Relaxed point defects in La3Bi5O8Br4I4 (Cmm2)

Each is one defect in a periodic cell, named by the atoms that it adds and removes. Nearby atoms may have rearranged, and its site needn't be the most stable one. Unless it was free, the lattice is the bulk crystal's, which may come from another functional.

Pb in place of one Bi atom (Bi9Br8I8La6O16Pb, charge -1), loosely relaxed in r2SCAN+rVV10:
48
Lattice="0 11.3584 0 -11.3604 0 0 -5.6802 5.6792 8.6811" pbc="T T T"
Bi -8.539 2.84 1.137
Bi -2.827 2.838 1.139
Bi -8.537 8.513 1.14
Bi -2.825 8.514 1.136
Bi -5.683 11.353 1.165
La -5.682 5.678 1.331
La -11.36 11.359 1.312
Pb -11.362 5.68 1.378
Br -8.424 5.658 2.745
Br -2.928 5.66 2.743
Br -8.534 11.343 2.716
Br -2.825 11.345 2.724
Br -11.358 2.723 2.795
Br -5.678 2.863 2.768
Br -5.679 8.501 2.765
Br -11.36 8.642 2.799
I -11.373 5.69 5.531
I -14.182 8.506 5.541
I -8.522 8.533 5.537
I -14.183 14.2 5.536
I -8.523 14.184 5.539
I -5.672 5.693 5.574
I -11.348 11.371 5.611
I -5.689 11.371 5.577
La -14.214 5.676 7.359
La -8.512 5.673 7.362
La -14.227 11.348 7.409
La -8.5 11.349 7.406
Bi -11.36 8.52 7.51
Bi -5.682 8.54 7.53
Bi -11.359 14.191 7.511
Bi -5.681 14.169 7.527
O -15.606 7.128 8.648
O -7.113 7.128 8.648
O -7.113 9.87 8.649
O -15.607 12.84 8.646
O -7.112 12.838 8.647
O -12.743 7.096 8.654
O -9.975 7.097 8.66
O -15.606 9.866 8.65
O -12.777 9.88 8.661
O -9.941 9.882 8.666
O -12.78 12.829 8.656
O -9.939 12.828 8.659
O -15.606 15.582 8.653
O -12.748 15.612 8.657
O -9.974 15.612 8.662
O -7.112 15.583 8.652

Pb in place of one Bi atom (Bi9Br8I8La6O16Pb, charge +1), loosely relaxed in r2SCAN+rVV10:
48
Lattice="0 11.3584 0 -11.3604 0 0 -5.6802 5.6792 8.6811" pbc="T T T"
O -9.985 4.242 0.004
Bi -8.502 8.52 1.136
Bi -2.856 8.523 1.14
Bi -8.525 2.827 1.169
Bi -2.841 2.839 1.165
Bi -11.371 5.677 1.185
Bi -5.679 11.337 1.164
La -5.683 5.678 1.316
La -11.357 11.359 1.328
Br -8.5 5.672 2.702
Br -2.863 5.67 2.698
Br -5.675 8.49 2.749
Br -8.539 11.341 2.707
Br -2.825 11.342 2.705
Br -11.368 2.805 2.786
Br -5.663 2.873 2.794
Br -11.369 8.564 2.781
I -5.678 5.666 5.536
I -14.17 8.508 5.529
I -8.524 8.524 5.513
I -5.693 11.402 5.531
I -14.114 14.196 5.545
I -8.609 14.192 5.537
I -11.356 5.64 5.554
I -11.354 11.399 5.565
La -14.214 5.691 7.37
La -8.494 5.706 7.369
La -14.222 11.33 7.381
La -8.508 11.334 7.358
Bi -11.361 8.509 7.529
Bi -5.681 8.525 7.511
Pb -11.37 14.199 7.477
Bi -5.68 14.19 7.529
O -15.607 7.152 8.648
O -12.79 12.835 8.606
O -9.936 12.842 8.606
O -15.606 15.562 8.646
O -12.736 15.61 8.64
O -9.984 15.601 8.621
O -7.111 15.568 8.641
O -12.745 7.104 8.671
O -9.972 7.104 8.67
O -7.102 7.162 8.651
O -12.797 9.875 8.659
O -9.927 9.887 8.652
O -7.065 9.934 8.671
O -15.667 12.777 8.672
O -7.069 12.781 8.66

Pb in place of one Bi atom (Bi9Br8I8La6O16Pb, atomic moments summing to 0.8 μB), loosely relaxed in r2SCAN+rVV10:
48
Lattice="0 11.3584 0 -11.3604 0 0 -5.6802 5.6792 8.6811" pbc="T T T"
O -4.296 1.427 0.003
O -9.979 4.248 0.021
O -1.387 4.256 0.008
O -9.987 7.1 0.007
O -4.281 9.946 0
O -7.082 9.952 0.003
Bi -2.873 8.518 1.149
Bi -8.513 2.831 1.173
Bi -2.849 2.839 1.174
Bi -11.366 5.686 1.195
Bi -8.489 8.52 1.151
Bi -5.681 11.319 1.174
La -5.676 5.695 1.311
La -11.357 11.352 1.339
Br -8.492 5.666 2.734
Br -2.86 5.661 2.732
Br -8.543 11.352 2.738
Br -2.812 11.356 2.736
Br -11.364 2.805 2.793
Br -5.675 2.893 2.784
Br -5.68 8.493 2.774
Br -11.365 8.559 2.781
I -11.371 5.697 5.547
I -8.502 8.532 5.547
I -14.188 14.208 5.544
I -8.522 14.184 5.539
I -5.666 5.694 5.579
I -14.197 8.493 5.552
I -11.341 11.357 5.565
I -5.705 11.38 5.55
La -14.206 5.679 7.381
La -8.512 5.683 7.392
La -14.209 11.345 7.395
La -8.521 11.352 7.378
Pb -11.36 14.197 7.41
Bi -11.361 8.505 7.528
Bi -5.679 8.526 7.533
Bi -5.68 14.189 7.537
O -15.605 7.148 8.666
O -12.744 7.103 8.68
O -7.108 7.156 8.67
O -12.793 9.876 8.667
O -9.926 9.882 8.66
O -12.817 12.813 8.658
O -9.902 12.811 8.657
O -7.06 12.779 8.68
O -15.608 15.562 8.66
O -7.108 15.563 8.662
